Relaxed structures: P213 CoSi(110) on F-43m BN(110)

1 cell of CoSi(110) on 3 of BN(110), with [001] along [1-1-2]; the film is strained by +1.1% and +1.1% in the plane and −0.6% along its normal. The learned potential PET-MAD placed the film on the substrate, for up to three pairs of terminations. DFT then relaxed up to 6 Å on each side of the interface, with the rest of the substrate held and the rest of the film rigid, and the same atoms of each slab alone.

The interface (33 B, 16 Co, 33 N and 16 Si atoms), relaxed in r2SCAN+rVV10:
98
Lattice="2.5531 3.6106 0 -5.1061 3.6106 0 0 0 40.32" pbc="T T F"
N -3.83 2.765 7.276
N -1.277 2.765 7.276
N 1.276 2.765 7.276
B -2.554 3.421 7.495
B 0 3.421 7.495
B -2.554 7.031 7.495
N 0 0.923 8.517
B -1.277 1.801 8.499
N -2.553 4.534 8.517
N 0 4.534 8.517
B -3.83 5.412 8.499
B -1.277 5.412 8.499
N -1.277 2.706 9.824
N 1.276 2.706 9.824
B -2.553 3.607 9.84
B 0 3.607 9.84
N -1.277 6.317 9.824
B -2.553 7.217 9.84
N 0 0.903 11.092
B -1.276 1.805 11.092
B 1.277 1.805 11.092
N -2.553 4.513 11.092
N 0 4.513 11.092
B -1.276 5.416 11.092
B 0 0 12.369
N -3.83 2.708 12.369
N -1.276 2.708 12.369
N 1.276 2.708 12.369
B -2.553 3.611 12.369
B 0 3.611 12.369
N 0 0.903 13.645
B -1.276 1.805 13.645
B 1.277 1.805 13.645
N -2.553 4.513 13.645
N 0 4.513 13.645
B -1.276 5.416 13.645
B 0 0 14.922
N -3.83 2.708 14.922
N -1.276 2.708 14.922
N 1.276 2.708 14.922
B -2.553 3.611 14.922
B 0 3.611 14.922
N 0 0.903 16.198
B -1.276 1.805 16.198
B 1.277 1.805 16.198
N -2.553 4.513 16.198
N 0 4.513 16.198
B -1.276 5.416 16.198
N -3.828 2.715 17.467
N -1.277 2.696 17.458
N 1.277 2.707 17.48
B -5.103 3.609 17.491
B -2.549 3.608 17.465
B -0.006 3.596 17.458
B -1.27 1.747 18.743
N -0.018 4.523 18.73
B -1.276 5.43 18.729
N 0.018 0.9 18.795
B 1.269 1.811 18.782
N -2.551 4.548 18.776
N -1.286 2.708 19.87
B -2.496 3.518 19.9
B -0.068 3.533 19.896
N -3.792 2.729 19.999
N 1.258 2.782 19.997
B -5.1 3.611 20.121
Si -0.899 5.343 21.476
Co -1.267 3.156 21.705
Si 1.039 2.631 21.798
Co 0.065 0.63 22.439
Co -2.479 5.209 22.925
Si -3.255 3.167 23.429
Co 0.072 4.596 23.379
Si -0.683 2.336 23.898
Si 1.847 3.252 24.361
Co -3.998 4.713 24.951
Si -1.648 4.696 24.991
Co -2.473 2.513 25.581
Co 0.062 3.418 25.818
Si -0.711 1.315 26.457
Co -2.488 6.364 26.488
Si -3.257 4.133 27.058
Si -0.712 5.038 27.445
Co -1.404 2.897 27.998
Si 0.891 2.895 28.021
Co 0.062 0.71 28.639
Co -2.495 5.219 28.883
Co 0.053 4.577 29.531
Si -3.249 3.115 29.551
Si -0.732 2.345 30.12
Si 1.847 3.228 30.481
Co -3.954 4.699 30.983
Si -1.621 4.685 31.242
Co -2.498 2.547 31.737
Co 0.102 3.357 31.904
Si -0.751 1.294 32.539
Co -2.488 6.394 32.539
Si -3.338 4.257 33.106

The strained slab of P213 CoSi(110) alone (16 Co and 16 Si atoms), relaxed in r2SCAN+rVV10:
32
Lattice="2.5531 3.6106 0 -5.1061 3.6106 0 0 0 25.6" pbc="T T F"
Si -0.543 5.006 6.903
Si 0.914 2.834 7.449
Co -1.365 2.906 7.488
Co 0.001 0.722 8.117
Co -2.433 5.223 8.274
Si -3.268 3.165 8.8
Co 0.081 4.575 9.041
Si -0.682 2.333 9.548
Si 1.885 3.214 9.91
Co -3.933 4.703 10.495
Si -1.653 4.705 10.483
Co -2.472 2.51 11.141
Co 0.087 3.429 11.399
Si -0.687 1.321 12.015
Co -2.467 6.374 12.024
Si -3.236 4.136 12.61
Si -0.692 5.042 12.997
Co -1.384 2.901 13.551
Si 0.912 2.898 13.573
Co 0.082 0.713 14.192
Co -2.474 5.222 14.435
Si -3.228 3.118 15.103
Co 0.074 4.58 15.084
Si -0.711 2.348 15.672
Si 1.868 3.231 16.033
Co -3.933 4.703 16.535
Si -1.6 4.689 16.794
Co -2.477 2.551 17.289
Co 0.122 3.36 17.456
Si -0.73 1.298 18.091
Co -2.467 6.397 18.091
Si -3.317 4.26 18.658
